Relaxed crystal structures

Ca3Ni4Ge4 (I-43m), relaxed in r2SCAN:
{"group": "I-43m", "cell": {"a": 7.291}, "sites": [["Ca", "6b", 0, 0.5, 0.5], ["Ni", "8c", 0.13, 0.13, 0.13], ["Ge", "8c", 0.3103, 0.3103, 0.3103]]}

Ca3Ni4Ge4 (Immm), relaxed in r2SCAN:
{"group": "Immm", "cell": {"a": 13.383, "b": 6.687, "c": 4.156}, "sites": [["Ca", "2d", 0.5, 0, 0.5], ["Ca", "4e", 0.1271, 0, 0], ["Ni", "8n", 0.3225, 0.1893, 0], ["Ge", "4f", 0.2217, 0.5, 0], ["Ge", "4h", 0, 0.187, 0.5]]}

Hf3NiGe3 (C2/m), relaxed in r2SCAN:
{"group": "C2/m", "cell": {"a": 9.875, "b": 3.869, "c": 13.123, "beta": 109.75}, "sites": [["Hf", "4i", 0.019, 0, 0.3788], ["Hf", "4i", 0.1028, 0, 0.9195], ["Hf", "4i", 0.2429, 0, 0.2295], ["Ni", "4i", 0.2645, 0, 0.6115], ["Ge", "4i", 0.3573, 0, 0.4591], ["Ge", "4i", 0.3756, 0, 0.9247], ["Ge", "4i", 0.4777, 0, 0.7648]]}

Zr3Co4Ge4 (Immm), relaxed in r2SCAN:
{"group": "Immm", "cell": {"a": 3.878, "b": 6.552, "c": 13}, "sites": [["Zr", "2a", 0, 0, 0], ["Zr", "4j", 0.5, 0, 0.3691], ["Co", "8l", 0, 0.2987, 0.3234], ["Ge", "4h", 0, 0.2002, 0.5], ["Ge", "4i", 0, 0, 0.2137]]}
